Relaxed structures from a DFT study of interstitial H in amorphous In-Ga oxide (In:Ga = 1:1)

They can include metastable forms and reference structures, such as a clean host or a free molecule. Learned potentials proposed many of the starting structures, and made any amorphous part.

A periodic cell (Ga36HIn36O108, charge +1), relaxed in r2SCAN:
181
Lattice="13.2129 0 0 0 13.2129 0 0 0 13.2129" pbc="T T T"
O 11.865 11.656 0.011
O 2.747 7.865 0.085
O 1.946 11.029 0.118
O 5.798 0.176 0.201
O 12.813 3.443 0.244
Ga 13.147 5.223 0.193
In 8.069 8.435 0.19
O 8.95 12.097 0.266
In 4.673 2.09 0.53
Ga 12.631 0.06 0.599
O 2.773 0.93 0.641
O 6.311 3.622 0.604
O 9.944 7.651 0.84
O 11.142 1.176 0.879
Ga 2.84 6.253 0.945
In 13.138 10.228 0.987
In 9.965 5.564 1.237
O 6.612 7.308 1.185
In 3.123 9.607 1.151
O 1.204 5.665 1.506
Ga 2.361 12.505 1.517
Ga 6.784 0.28 1.733
O 8.283 1.458 1.706
O 3.5 3.487 1.672
O 4.444 5.987 1.898
O 0.489 12.202 1.889
O 8.65 9.674 2.005
Ga 9.066 11.478 1.962
O 0.169 1.431 2.068
In 11.862 2.861 2.078
O 3.778 11.475 2.141
O 1.308 9.287 2.318
In 2.012 2.311 2.42
In 7.397 3.336 2.406
O 8.264 5.219 2.376
Ga 10.143 8.613 2.44
O 11.409 4.862 2.535
O 11.632 9.645 2.536
O 5.583 1.424 2.579
Ga 5.463 7.419 2.63
O 4.357 8.831 2.611
O 7.564 12.295 2.878
O 10.351 12.269 3.038
Ga 4.159 4.362 3.198
O 2.457 0.377 3.33
Ga 1.062 5.342 3.335
H 7.314 9.742 3.289
In 9.302 0.81 3.621
O 0.615 3.574 3.567
In 0.298 0.209 3.746
O 5.922 4.212 3.694
O 9.873 7.314 3.666
In 4.643 10.565 3.737
O 10.896 2.135 3.793
O 2.834 5.471 3.925
O 6.687 9.936 4.024
O 0.02 6.622 4.074
In 4.362 0.884 4.197
In 8.064 6.246 4.202
In 0.735 8.646 4.165
O 8.326 2.697 4.263
O 3.431 2.791 4.285
O 6.225 7.252 4.292
In 11.296 10.786 4.304
In 11.313 5.976 4.484
O 9.362 10.431 4.918
In 7.511 11.623 5.031
O 12.874 11.935 4.953
O 5.121 12.284 5.103
Ga 10.177 3.201 5.17
O 9.516 5.006 5.172
O 2.251 7.606 5.317
O 12.238 9.101 5.293
O 8.538 0.085 5.473
O 0.221 1.381 5.502
Ga 0.313 3.212 5.494
In 6.737 3.401 5.452
O 4.611 9.535 5.534
O 1.772 10.246 5.491
O 11.914 4.173 5.585
Ga 2.732 5.876 5.828
Ga 6.267 8.554 5.787
O 5.167 2.007 6.032
O 8.183 7.81 6.005
Ga 3.559 3.17 6.136
O 1.823 4.149 6.098
Ga 2.974 9.028 6.17
O 4.389 4.89 6.322
O 7.187 5.278 6.343
Ga 0.934 11.659 6.317
Ga 8.972 9.433 6.38
O 10.367 1.92 6.575
O 11.142 6.721 6.73
O 7.259 10.19 6.685
O 2.528 12.656 6.678
Ga 4.288 11.967 6.799
O 7.558 2.29 7.029
Ga 11.873 8.417 6.96
Ga 8.953 0.737 7.209
In 9.037 6.263 7.199
In 12.208 1.034 7.287
Ga 5.696 5.83 7.314
O 5.414 7.654 7.283
O 10.451 9.562 7.488
O 13.14 3.01 7.646
Ga 6.022 1.272 7.667
In 11.773 4.637 7.733
O 2.403 6.126 7.657
O 13.128 12.331 7.677
O 3.016 2.52 7.829
O 4.577 0.179 7.996
O 9.765 4.521 8.031
O 2.857 8.798 7.961
O 4.823 10.735 8.008
O 10.306 12.798 8.017
O 7.292 13.068 8.031
Ga 2.79 0.698 8.145
O 13.193 8.587 8.191
In 1.697 4.162 8.398
Ga 1.495 7.518 8.396
Ga 4.591 8.975 8.648
In 8.086 3.473 8.652
Ga 10.343 11.072 8.665
O 0.106 5.577 8.777
In 6.783 11.096 8.772
O 6.281 5.007 8.917
O 9.005 1.622 9.096
O 8.3 6.988 9.056
O 6.2 2.197 9.359
O 8.731 10.509 9.359
O 1.865 0.339 9.629
O 12.197 1.027 9.555
O 6.224 9.151 9.617
In 0.078 12.425 9.81
Ga 10.441 0.91 9.97
O 3.183 4.754 9.951
In 4.974 3.693 10.146
O 11.573 10.953 10.063
In 7.498 0.619 10.301
O 1.339 7.517 10.251
O 1.071 10.707 10.345
Ga 7.491 5.882 10.368
In 8.363 8.682 10.362
O 3.772 9.117 10.443
In 12.953 9.128 10.411
O 8.561 4.265 10.546
Ga 12.886 5.953 10.542
O 11.726 7.391 10.635
O 11.794 4.366 10.651
O 6.42 12.15 10.664
O 1.398 2.841 10.918
O 9.525 12.944 11.045
In 3.084 7.195 11.309
Ga 10.189 4.025 11.409
In 2.806 10.804 11.379
O 10.567 2.164 11.466
In 12.682 2.45 11.538
O 6.298 4.719 11.505
Ga 5.516 9.093 11.452
O 3.712 12.666 11.455
In 2.364 1.024 11.633
Ga 2.457 4.177 11.597
O 5.165 7.271 11.683
O 3.92 2.669 11.8
O 8.072 6.951 11.754
O 0.95 5.447 11.855
O 9.883 9.147 11.876
O 7.737 1.791 12.016
O 7.208 9.611 12.005
In 10.287 11.184 11.966
O 0.274 0.544 12.168
Ga 5.338 12.119 12.155
Ga 7.562 3.573 12.345
Ga 11.194 7.834 12.443
O 3.479 5.356 12.643
O 12.674 8.94 12.606
O 4.67 10.398 12.594
In 9.408 0.944 13.028
O 9.257 4.111 13.046
O 11.568 6.047 13.03
In 5.648 5.845 13.182

A periodic cell (Ga36HIn36O108, charge +1), relaxed in HSE06:
181
Lattice="13.2129 0 0 0 13.2129 0 0 0 13.2129" pbc="T T T"
O 11.862 11.676 0.021
O 2.737 7.864 0.127
O 1.951 11.011 0.133
O 5.801 0.204 0.181
Ga 13.174 5.266 0.219
In 8.051 8.435 0.174
O 12.844 3.493 0.337
O 8.98 12.098 0.258
In 4.658 2.094 0.533
Ga 12.627 0.075 0.618
O 2.774 0.926 0.647
O 6.312 3.595 0.619
O 9.904 7.657 0.826
O 11.149 1.214 0.875
Ga 2.862 6.233 0.949
In 13.117 10.247 0.997
O 6.61 7.304 1.167
In 3.063 9.591 1.212
In 9.97 5.578 1.251
O 1.231 5.681 1.532
Ga 2.363 12.505 1.515
Ga 6.768 0.294 1.727
O 8.269 1.465 1.718
O 3.485 3.48 1.683
O 4.462 5.976 1.889
O 0.496 12.21 1.881
O 8.63 9.681 1.99
Ga 9.053 11.483 1.952
O 0.159 1.429 2.098
In 11.872 2.87 2.125
O 3.738 11.447 2.17
O 1.255 9.288 2.341
In 2.003 2.304 2.42
In 7.394 3.352 2.417
O 8.268 5.222 2.385
Ga 10.115 8.62 2.425
O 11.587 9.669 2.514
O 5.55 1.405 2.572
O 11.367 4.851 2.567
Ga 5.473 7.413 2.621
O 4.369 8.827 2.601
O 7.546 12.293 2.845
O 10.313 12.27 3.055
Ga 4.16 4.34 3.205
H 7.314 9.773 3.224
O 2.458 0.388 3.33
Ga 1.083 5.332 3.354
In 9.28 0.817 3.618
O 0.624 3.57 3.574
O 9.887 7.311 3.648
In 0.325 0.197 3.749
O 5.915 4.186 3.708
In 4.674 10.558 3.727
O 10.859 2.137 3.787
O 2.852 5.458 3.935
O 6.703 9.954 3.972
O 0.026 6.606 4.082
In 4.362 0.884 4.198
In 8.09 6.256 4.197
In 0.74 8.624 4.19
O 8.315 2.711 4.265
O 3.438 2.779 4.297
O 6.262 7.259 4.272
In 11.302 10.782 4.29
In 11.315 5.97 4.475
O 9.386 10.412 4.92
O 12.907 11.895 4.905
In 7.551 11.588 4.999
O 5.083 12.282 5.087
Ga 10.161 3.203 5.163
O 9.515 5.016 5.182
O 2.272 7.593 5.307
O 12.246 9.098 5.294
O 8.473 0.094 5.438
O 0.177 1.364 5.487
Ga 0.303 3.192 5.51
In 6.744 3.395 5.465
O 4.636 9.501 5.502
O 1.785 10.215 5.496
O 11.904 4.166 5.562
Ga 2.729 5.864 5.837
Ga 6.278 8.53 5.796
O 5.178 2.018 6.044
O 8.198 7.786 6.003
Ga 3.563 3.167 6.138
O 1.818 4.143 6.086
Ga 3.006 9.01 6.15
Ga 0.944 11.636 6.29
O 4.372 4.894 6.363
O 7.185 5.255 6.368
Ga 8.98 9.409 6.372
O 10.342 1.911 6.556
O 7.269 10.168 6.647
O 11.153 6.708 6.724
O 2.524 12.636 6.689
Ga 4.291 11.986 6.791
O 7.563 2.285 7.042
Ga 11.877 8.407 6.958
Ga 8.946 0.702 7.182
In 9.044 6.249 7.201
In 12.164 1.006 7.26
Ga 5.704 5.82 7.335
O 5.429 7.644 7.292
O 10.445 9.525 7.488
O 13.122 3.001 7.602
O 2.334 6.121 7.649
O 13.125 12.309 7.626
Ga 6.026 1.275 7.679
In 11.782 4.644 7.684
O 2.967 2.496 7.794
O 2.884 8.786 7.941
O 10.289 12.72 7.862
O 4.568 0.192 7.987
O 9.789 4.522 8.042
O 4.849 10.739 7.97
O 7.29 13.069 8.028
Ga 2.776 0.688 8.142
O 13.19 8.569 8.2
In 1.683 4.152 8.371
Ga 1.515 7.545 8.404
In 8.13 3.444 8.649
Ga 10.333 11.062 8.634
Ga 4.597 9 8.65
O 0.077 5.506 8.817
In 6.787 11.108 8.764
O 6.29 5.013 8.943
O 8.323 6.994 9.047
O 9.037 1.589 9.096
O 8.721 10.498 9.33
O 6.221 2.197 9.369
O 12.171 0.959 9.484
O 1.846 0.339 9.627
O 6.216 9.177 9.617
In 0.081 12.395 9.727
O 3.187 4.668 9.909
Ga 10.468 0.953 10.03
O 11.569 10.945 10.029
In 5 3.684 10.168
In 7.527 0.625 10.303
Ga 7.512 5.873 10.344
O 1.355 7.525 10.252
In 8.361 8.688 10.355
In 12.951 9.132 10.414
O 3.76 9.154 10.438
O 1.061 10.714 10.368
O 8.566 4.259 10.526
Ga 12.887 5.94 10.564
O 6.418 12.185 10.644
O 11.755 7.391 10.665
O 11.806 4.38 10.791
O 1.383 2.84 10.997
O 9.553 12.945 11.049
Ga 10.167 4.022 11.417
In 3.068 7.269 11.352
Ga 5.517 9.132 11.448
In 2.798 10.824 11.4
O 10.599 2.175 11.491
O 6.315 4.72 11.527
O 3.686 12.687 11.453
In 2.339 1.032 11.637
Ga 2.473 4.187 11.578
In 12.692 2.505 11.683
O 8.039 6.971 11.72
O 5.134 7.32 11.7
O 3.929 2.675 11.809
O 0.964 5.458 11.871
O 9.894 9.16 11.856
O 7.794 1.803 12.007
O 7.218 9.614 11.994
In 10.316 11.187 11.958
Ga 5.328 12.159 12.129
O 0.267 0.597 12.22
Ga 7.556 3.568 12.379
Ga 11.202 7.857 12.455
O 3.488 5.381 12.617
O 12.662 8.985 12.605
O 4.683 10.443 12.561
O 9.244 4.155 13.042
In 9.415 0.93 13.054
O 11.609 6.117 13.122
In 5.644 5.879 13.152

A periodic cell (Ga36HIn36O108, charge -1), relaxed in r2SCAN:
181
Lattice="13.2129 0 0 0 13.2129 0 0 0 13.2129" pbc="T T T"
O 2.989 7.855 0.044
In 5.87 5.902 0.075
O 1.993 10.94 0.142
O 11.844 11.603 0.068
O 5.761 0.154 0.214
Ga 13.144 5.184 0.194
In 8.101 8.371 0.229
O 8.918 12.083 0.25
O 12.875 3.392 0.254
In 4.698 2.116 0.517
Ga 12.635 0.015 0.606
O 2.772 0.917 0.644
O 6.332 3.63 0.64
O 11.14 1.123 0.842
O 10.037 7.648 0.822
Ga 2.92 6.219 0.889
In 13.147 10.206 1.018
In 9.877 5.542 1.156
O 6.418 7.635 1.219
In 3.081 9.524 1.278
O 1.249 5.7 1.45
Ga 2.403 12.48 1.512
O 8.267 1.387 1.735
O 3.487 3.502 1.657
Ga 6.742 0.244 1.752
O 4.502 5.974 1.889
O 8.776 9.635 1.909
Ga 8.982 11.44 1.944
O 0.53 12.17 1.899
In 11.811 2.813 2.027
O 0.143 1.393 2.085
O 3.807 11.427 2.108
O 8.152 5.287 2.319
In 2.002 2.286 2.367
In 7.409 3.321 2.416
Ga 10.212 8.592 2.443
O 1.252 9.222 2.357
O 11.31 4.797 2.471
O 5.566 1.447 2.55
Ga 5.396 7.486 2.717
O 11.728 9.584 2.676
O 4.168 8.789 2.877
O 7.463 12.191 2.873
O 10.253 12.178 3.07
Ga 4.165 4.376 3.189
O 2.477 0.371 3.326
Ga 1.101 5.37 3.277
O 0.639 3.6 3.489
O 9.879 7.273 3.627
In 9.253 0.739 3.657
O 10.863 2.055 3.748
O 5.918 4.182 3.706
In 0.327 0.189 3.772
In 4.667 10.635 3.784
O 2.849 5.523 3.903
O 13.178 6.588 3.978
In 4.393 0.955 4.219
In 8.081 6.263 4.216
In 0.483 8.631 4.178
O 8.289 2.639 4.252
O 3.398 2.823 4.276
O 6.168 7.127 4.331
In 11.282 5.898 4.443
O 6.48 9.834 4.368
In 11.212 10.77 4.405
O 12.682 12.065 5.031
Ga 10.165 3.168 5.091
O 9.473 4.924 5.085
O 9.336 10.396 5.108
In 7.477 11.539 5.076
O 5.203 12.429 5.073
O 2.158 7.666 5.294
Ga 0.335 3.225 5.394
O 11.948 8.967 5.376
O 8.534 0.033 5.529
O 0.256 1.407 5.511
In 6.786 3.485 5.478
O 11.905 4.087 5.495
Ga 6.389 8.53 5.713
O 1.209 10.137 5.666
O 4.016 10.196 5.695
Ga 2.703 5.957 5.807
O 5.177 2.143 6.032
O 8.154 7.771 5.972
Ga 3.549 3.239 6.122
O 1.786 4.208 6.06
Ga 2.642 9.15 6.214
O 4.353 4.977 6.292
Ga 0.743 11.725 6.405
O 7.216 5.3 6.491
O 10.343 2.003 6.57
O 11.271 6.486 6.638
Ga 8.97 9.389 6.561
Ga 4.198 11.84 6.689
O 2.412 12.6 6.669
O 7.301 10.196 6.857
O 7.555 2.365 7.061
O 5.361 7.762 7.14
Ga 11.756 8.234 7.058
Ga 8.904 0.877 7.228
In 12.186 1.131 7.337
Ga 5.654 5.903 7.302
H 11.012 10.666 7.263
In 9.075 6.49 7.433
Ga 5.974 1.312 7.632
O 2.374 6.155 7.647
O 13.108 3.047 7.662
In 11.726 4.626 7.666
O 4.529 0.192 7.803
O 2.96 2.538 7.782
O 10.008 8.505 7.796
O 13.056 12.46 7.799
O 2.804 8.821 7.988
Ga 2.765 0.679 8.07
O 9.722 4.678 8.136
O 4.789 10.856 8.142
O 7.293 13.174 8.072
O 13.12 8.544 8.234
O 10.311 13.11 8.189
In 1.655 4.19 8.358
Ga 1.464 7.514 8.445
Ga 4.597 9.061 8.561
Ga 10.512 11.293 8.599
In 7.981 3.66 8.682
O 0.074 5.578 8.786
In 6.797 11.186 8.759
O 6.129 5.095 8.946
O 8.951 1.822 9.17
O 6.104 2.222 9.323
O 8.864 10.7 9.264
O 8.19 6.969 9.426
O 6.29 9.203 9.512
O 1.906 0.37 9.614
O 12.214 1.126 9.665
Ga 10.401 0.961 9.933
O 3.099 4.763 9.945
In 0.108 12.506 9.952
In 4.886 3.69 10.118
O 11.607 11.06 10.127
In 8.557 8.857 10.161
In 7.479 0.714 10.278
O 1.398 7.536 10.293
O 3.849 9.021 10.412
In 12.99 9.14 10.436
O 1.11 10.725 10.382
O 8.462 4.324 10.647
Ga 12.84 5.897 10.55
O 11.761 7.39 10.644
O 11.746 4.339 10.665
Ga 7.173 6.02 10.671
O 6.48 12.192 10.671
O 1.377 2.803 10.973
O 9.511 12.992 11.057
In 3.22 7.104 11.227
Ga 5.626 9.044 11.32
Ga 10.126 3.994 11.398
O 5.425 7.132 11.429
In 2.87 10.696 11.41
O 10.531 2.158 11.494
In 12.647 2.41 11.526
O 6.141 4.595 11.535
O 3.698 12.606 11.482
In 2.392 1.003 11.628
Ga 2.411 4.166 11.606
O 3.888 2.64 11.803
O 0.921 5.42 11.847
O 9.963 9.122 11.791
O 7.362 9.388 11.861
In 10.277 11.211 11.951
O 7.654 1.785 12.056
Ga 5.363 12.119 12.125
O 0.283 0.461 12.154
Ga 7.551 3.59 12.331
O 7.863 6.423 12.431
Ga 11.249 7.813 12.451
O 4.82 10.353 12.477
O 3.508 5.357 12.571
O 12.729 8.909 12.635
In 9.366 0.953 13.018
O 11.569 5.997 13.002
O 9.29 3.935 13.113

A periodic cell (Ga36HIn36O108, charge -1), relaxed in HSE06:
181
Lattice="13.2129 0 0 0 13.2129 0 0 0 13.2129" pbc="T T T"
O 11.831 11.608 0.068
O 5.771 0.175 0.231
Ga 13.156 5.184 0.193
O 2.821 7.852 0.181
In 8.129 8.45 0.189
O 1.99 10.943 0.178
O 8.934 12.065 0.247
O 12.793 3.417 0.265
In 4.686 2.103 0.52
Ga 12.625 0.015 0.594
O 2.768 0.917 0.666
O 6.338 3.503 0.694
O 11.137 1.135 0.821
O 10.001 7.628 0.804
Ga 2.939 6.155 0.889
In 13.128 10.223 1.028
In 9.94 5.524 1.132
O 6.622 7.55 1.314
In 3.027 9.529 1.355
O 1.271 5.626 1.454
Ga 2.393 12.485 1.525
O 3.494 3.499 1.668
Ga 6.731 0.231 1.78
O 8.275 1.345 1.762
O 4.559 5.975 1.817
O 8.781 9.641 1.894
Ga 8.976 11.442 1.945
O 0.517 12.194 1.888
In 11.813 2.8 2.042
O 0.147 1.407 2.094
O 3.757 11.417 2.171
O 8.231 5.194 2.278
In 2.011 2.284 2.374
In 7.407 3.277 2.448
Ga 10.211 8.595 2.404
O 1.218 9.289 2.425
O 11.305 4.776 2.492
O 5.564 1.42 2.587
O 11.695 9.612 2.622
Ga 5.442 7.457 2.696
O 4.264 8.798 2.832
O 7.43 12.134 2.862
O 10.237 12.182 3.074
Ga 4.199 4.351 3.187
O 2.47 0.394 3.343
Ga 1.143 5.35 3.287
O 0.67 3.589 3.504
O 9.937 7.261 3.587
In 9.261 0.733 3.668
O 10.83 2.07 3.735
O 5.947 4.19 3.733
In 0.338 0.192 3.764
In 4.697 10.629 3.793
O 2.903 5.526 3.882
O 0.005 6.569 3.98
In 8.154 6.28 4.069
In 4.393 0.948 4.233
In 0.525 8.606 4.221
O 8.286 2.635 4.277
O 3.434 2.826 4.275
O 6.231 7.059 4.302
In 11.31 5.883 4.431
O 6.464 9.786 4.432
In 11.232 10.762 4.365
O 9.358 10.301 5.013
O 12.738 12.014 4.981
Ga 10.143 3.172 5.092
O 9.425 4.951 5.115
In 7.524 11.468 5.065
O 5.208 12.433 5.07
O 2.237 7.676 5.264
O 11.968 8.957 5.326
Ga 0.334 3.214 5.396
O 0.215 1.397 5.487
In 6.791 3.494 5.505
O 11.884 4.07 5.461
O 8.569 13.169 5.505
Ga 6.417 8.428 5.706
O 3.947 10.254 5.659
Ga 2.732 5.963 5.8
O 1.165 10.066 5.792
O 5.187 2.164 6.04
O 1.793 4.231 6.016
O 8.169 7.678 5.954
Ga 3.562 3.247 6.111
Ga 2.666 9.146 6.235
O 4.361 4.992 6.349
Ga 0.747 11.713 6.407
O 10.34 1.966 6.549
Ga 9.008 9.329 6.495
O 11.355 6.48 6.583
Ga 4.209 11.856 6.675
O 2.41 12.583 6.684
O 7.196 5.049 6.9
O 7.409 10.195 6.868
O 7.587 2.253 6.99
Ga 11.811 8.236 7.014
O 5.394 7.747 7.133
Ga 8.91 0.805 7.196
H 10.969 10.659 7.243
In 12.179 1.138 7.323
In 9.147 6.479 7.419
Ga 5.614 5.905 7.456
Ga 5.974 1.312 7.624
O 13.124 3.052 7.593
In 11.786 4.648 7.614
O 2.315 6.162 7.619
O 2.887 2.499 7.687
O 10.068 8.476 7.707
O 4.524 0.203 7.8
O 13.048 12.482 7.775
O 2.859 8.784 7.994
Ga 2.753 0.675 8.062
O 9.818 4.676 8.11
O 4.87 10.849 8.076
O 7.288 13.162 8.083
O 13.133 8.525 8.238
O 10.289 13.067 8.189
In 1.658 4.19 8.295
In 8.074 3.611 8.515
Ga 1.484 7.526 8.469
Ga 4.602 9.104 8.606
Ga 10.484 11.25 8.608
O 0.067 5.541 8.82
In 6.843 11.171 8.761
O 8.966 1.804 9.154
O 5.9 5.386 9.21
O 6.136 2.34 9.252
O 8.265 6.991 9.339
O 8.865 10.641 9.313
O 1.894 0.401 9.615
O 12.196 1.13 9.646
O 6.265 9.197 9.562
Ga 10.395 0.921 9.918
O 3.047 4.591 9.859
In 0.104 12.527 9.923
O 11.607 11.045 10.113
In 7.465 0.757 10.239
In 4.905 3.73 10.209
In 8.484 8.825 10.226
O 1.407 7.605 10.304
O 3.814 9.169 10.432
In 12.991 9.159 10.435
O 1.086 10.764 10.413
O 8.405 4.292 10.487
Ga 7.302 5.912 10.532
Ga 12.74 5.87 10.548
O 6.455 12.253 10.643
O 11.683 4.326 10.692
O 11.753 7.414 10.654
O 1.33 2.791 11.124
O 9.52 12.967 11.056
Ga 10.034 3.942 11.301
In 3.126 7.304 11.372
Ga 5.583 9.146 11.384
In 2.842 10.79 11.445
O 10.496 2.138 11.483
Ga 2.333 4.231 11.537
O 3.689 12.668 11.49
In 2.38 1.042 11.64
In 12.592 2.4 11.578
O 6.181 4.631 11.638
O 5.193 7.343 11.705
O 3.933 2.616 11.804
O 0.85 5.444 11.81
O 9.926 9.124 11.824
O 7.331 9.504 11.886
In 10.289 11.199 11.939
O 7.691 1.776 12.03
Ga 5.364 12.18 12.115
O 0.259 0.462 12.153
O 7.822 6.612 12.205
Ga 7.493 3.541 12.408
O 3.418 5.393 12.492
Ga 11.249 7.834 12.456
O 4.801 10.449 12.518
O 12.706 8.952 12.63
In 9.364 0.898 13.009
O 9.225 4.051 12.998
O 11.609 6.051 13.048
In 5.921 6.056 13.207

A periodic cell (Ga36HIn36O108, charge +1), relaxed in r2SCAN:
181
Lattice="13.2129 0 0 0 13.2129 0 0 0 13.2129" pbc="T T T"
O 11.841 11.64 0.011
O 2.794 7.892 0.129
O 5.774 0.182 0.216
O 12.827 3.403 0.222
Ga 13.156 5.18 0.184
In 8.147 8.396 0.15
O 1.936 11.024 0.15
O 8.878 12.073 0.257
In 4.68 2.096 0.494
Ga 12.619 0.039 0.594
O 2.768 0.946 0.633
O 6.306 3.628 0.56
O 11.132 1.158 0.897
Ga 2.832 6.247 0.928
O 10.005 7.575 0.855
O 6.657 7.207 1
In 13.141 10.228 0.986
In 9.995 5.503 1.215
In 3.126 9.637 1.221
O 1.202 5.659 1.495
Ga 2.362 12.524 1.533
O 3.52 3.504 1.654
Ga 6.73 0.199 1.771
O 8.263 1.33 1.764
O 4.447 5.989 1.848
O 8.684 9.588 1.909
Ga 8.916 11.397 1.939
O 0.483 12.205 1.909
O 0.179 1.427 2.07
In 11.876 2.85 2.07
O 3.789 11.508 2.138
O 8.304 5.088 2.336
In 2.026 2.317 2.381
In 7.355 3.244 2.383
Ga 5.506 7.434 2.384
O 1.309 9.312 2.375
O 11.46 4.861 2.527
Ga 10.139 8.572 2.45
O 4.545 8.926 2.549
O 11.648 9.602 2.501
O 5.617 1.475 2.563
O 7.3 12.014 2.821
O 10.204 12.234 2.986
Ga 4.177 4.373 3.19
O 2.473 0.408 3.333
Ga 1.083 5.325 3.322
O 0.644 3.563 3.562
In 9.348 0.818 3.651
O 5.951 4.251 3.685
O 9.844 7.256 3.662
In 4.761 10.634 3.73
In 0.332 0.243 3.778
O 10.937 2.133 3.812
O 2.851 5.494 3.9
O 6.426 7.317 3.97
In 8.099 6.101 4.14
O 0.062 6.577 4.127
In 4.395 0.922 4.19
H 6.595 8.284 4.199
In 0.61 8.626 4.167
In 11.279 10.799 4.207
O 8.337 2.684 4.257
O 3.463 2.825 4.272
In 11.332 6.003 4.505
O 6.388 9.747 4.76
O 9.342 10.349 4.761
In 7.528 11.558 4.994
O 12.769 12 4.954
O 5.296 12.42 5.034
O 11.94 8.9 5.142
Ga 10.225 3.2 5.193
O 9.558 4.987 5.183
O 2.352 7.698 5.22
In 6.749 3.389 5.444
O 3.654 10.42 5.443
O 8.589 0.017 5.471
O 0.247 1.411 5.537
Ga 0.338 3.238 5.487
O 11.938 4.186 5.597
Ga 2.749 5.958 5.791
O 1.019 9.945 5.941
O 5.163 2.049 6.05
Ga 3.565 3.206 6.127
O 1.844 4.185 6.086
O 7.194 5.352 6.212
O 8.185 7.932 6.159
Ga 2.649 9.163 6.243
O 4.394 4.952 6.292
Ga 9.205 9.457 6.319
Ga 0.758 11.679 6.399
Ga 6.484 9.017 6.486
O 10.368 1.911 6.589
Ga 4.226 11.813 6.583
O 2.413 12.578 6.673
O 11.168 6.727 6.774
Ga 11.949 8.443 6.932
O 7.552 2.262 7.01
O 7.704 10.412 6.962
Ga 8.935 0.727 7.216
Ga 5.726 5.888 7.234
In 9.053 6.297 7.177
In 12.223 1.117 7.336
O 5.408 7.733 7.299
O 10.599 9.667 7.491
Ga 5.971 1.204 7.638
O 2.401 6.171 7.616
O 5.169 10.498 7.62
O 13.144 3.066 7.672
O 3.013 2.475 7.789
In 11.783 4.701 7.759
O 13.009 12.405 7.755
O 4.551 0.011 7.858
O 9.757 4.541 7.997
O 2.841 8.83 8.01
Ga 2.787 0.622 8.076
O 10.257 12.841 8.143
O 7.299 13.103 8.089
O 13.175 8.541 8.25
In 1.71 4.169 8.361
Ga 1.48 7.494 8.447
In 8.086 3.476 8.605
Ga 4.562 9.028 8.685
Ga 10.378 11.095 8.723
O 6.298 4.998 8.815
O 0.152 5.619 8.798
In 6.883 11.143 8.872
O 8.267 7 9.019
O 8.992 1.668 9.12
O 6.132 2.156 9.312
O 1.885 0.341 9.605
O 12.192 1.085 9.603
O 6.236 9.195 9.619
O 8.83 10.539 9.563
O 3.171 4.732 9.898
In 0.077 12.47 9.891
Ga 10.418 0.886 9.953
In 4.952 3.677 10.062
O 11.6 10.98 10.128
In 7.482 0.67 10.307
Ga 7.499 5.869 10.319
O 1.362 7.556 10.295
In 8.402 8.654 10.372
In 12.954 9.148 10.438
O 1.081 10.725 10.355
O 8.552 4.249 10.51
O 3.793 9.193 10.451
O 11.772 4.355 10.574
Ga 12.859 5.939 10.559
O 11.732 7.398 10.646
O 6.408 12.188 10.685
O 1.386 2.832 10.919
O 9.504 12.966 11.077
In 3.09 7.261 11.333
Ga 10.185 4.005 11.373
O 6.286 4.691 11.416
In 2.79 10.822 11.428
O 10.552 2.156 11.482
In 12.664 2.421 11.5
Ga 5.545 9.11 11.467
O 3.711 12.673 11.471
In 2.372 1.038 11.608
Ga 2.449 4.181 11.555
O 5.165 7.277 11.614
O 8.11 6.921 11.698
O 3.917 2.688 11.773
O 0.945 5.432 11.842
O 9.907 9.111 11.93
O 7.713 1.788 12.046
O 7.238 9.592 12.002
In 10.227 11.171 11.968
O 0.274 0.503 12.144
Ga 5.332 12.12 12.181
Ga 7.565 3.579 12.306
Ga 11.231 7.806 12.47
O 3.462 5.378 12.601
O 12.722 8.901 12.63
O 4.685 10.402 12.614
In 9.393 0.91 13.042
O 9.252 4.106 13.005
O 11.584 5.984 12.975
In 5.614 5.785 13.079
